Relaxed point defects in GaSc3O6 (Ia-3)

Each is one defect in a periodic cell, named by the atoms that it adds and removes. Nearby atoms may have rearranged, and its site needn't be the most stable one. Unless it was free, the lattice is the bulk crystal's, which may come from another functional.

One O vacancy (Ga8O47Sc24), relaxed in r2SCAN:
79
Lattice="0 0 -9.6995 0 9.6995 0 9.6995 0 0" pbc="T T T"
Sc 7.296 0.371 -9.696
Sc 2.385 4.466 -9.666
Sc 7.294 5.215 -9.692
Sc 2.44 9.348 -9.698
Sc 4.852 2.418 -9.34
Sc 0.016 7.285 -9.323
O 3.446 1.092 -8.66
O 0.91 3.503 -8.644
O 6.41 3.687 -8.589
O 1.574 6.06 -8.589
O 8.168 8.536 -8.609
O 8.631 1.54 -8.532
O 5.951 6.397 -8.542
O 3.768 8.1 -8.537
O 1.192 8.632 -8.151
O 6.054 1.1 -8.132
O 3.67 3.752 -8.131
O 8.53 5.965 -8.139
Sc 4.535 9.61 -7.384
Sc 9.354 0.011 -7.266
Ga 7.295 2.422 -7.281
Sc 0.361 4.849 -7.284
Sc 5.227 4.869 -7.282
Ga 2.425 7.274 -7.284
Ga 7.301 7.274 -7.278
Ga 2.868 2.456 -6.806
O 8.516 3.753 -6.389
O 3.693 5.977 -6.391
O 6.052 8.586 -6.413
O 1.142 1.001 -6.259
O 5.899 3.28 -6.008
O 1.123 6.44 -6.004
O 8.618 8.153 -6.013
O 8.139 1.175 -5.949
O 1.536 3.701 -5.926
O 6.402 6.009 -5.943
O 3.377 8.625 -5.946
Sc 0.014 2.412 -5.218
Sc 4.87 7.286 -5.212
Sc 7.283 4.478 -4.854
Sc 7.294 9.334 -4.854
Sc 2.371 0.307 -4.805
Sc 2.425 5.252 -4.839
Sc 9.695 7.274 -4.479
Sc 4.901 2.473 -4.415
O 6.417 1.174 -3.75
O 3.318 3.694 -3.762
O 8.152 6.013 -3.761
O 8.602 3.294 -3.685
O 3.761 6.414 -3.677
O 5.961 8.156 -3.683
O 1.549 8.521 -3.736
O 1.1 1.557 -3.639
O 3.711 1.088 -3.397
O 6.017 3.762 -3.29
O 1.169 5.952 -3.298
O 8.541 8.607 -3.297
Sc 0.366 0.005 -2.396
Ga 2.41 2.445 -2.429
Ga 7.298 2.417 -2.415
Sc 9.333 4.844 -2.43
Sc 4.467 4.859 -2.406
Ga 2.425 7.267 -2.4
Ga 7.288 7.275 -2.419
Sc 5.229 9.698 -2.427
O 1.177 3.75 -1.603
O 6.024 5.937 -1.553
O 3.69 8.611 -1.559
O 8.531 1.086 -1.549
O 5.951 1.547 -1.173
O 3.748 3.297 -1.167
O 8.618 6.396 -1.164
O 1.1 8.153 -1.164
O 1.563 1.173 -1.074
O 8.137 3.682 -1.11
O 3.295 6.015 -1.089
O 6.405 8.531 -1.093
Sc 0.004 2.449 -0.367
Sc 4.86 7.26 -0.389
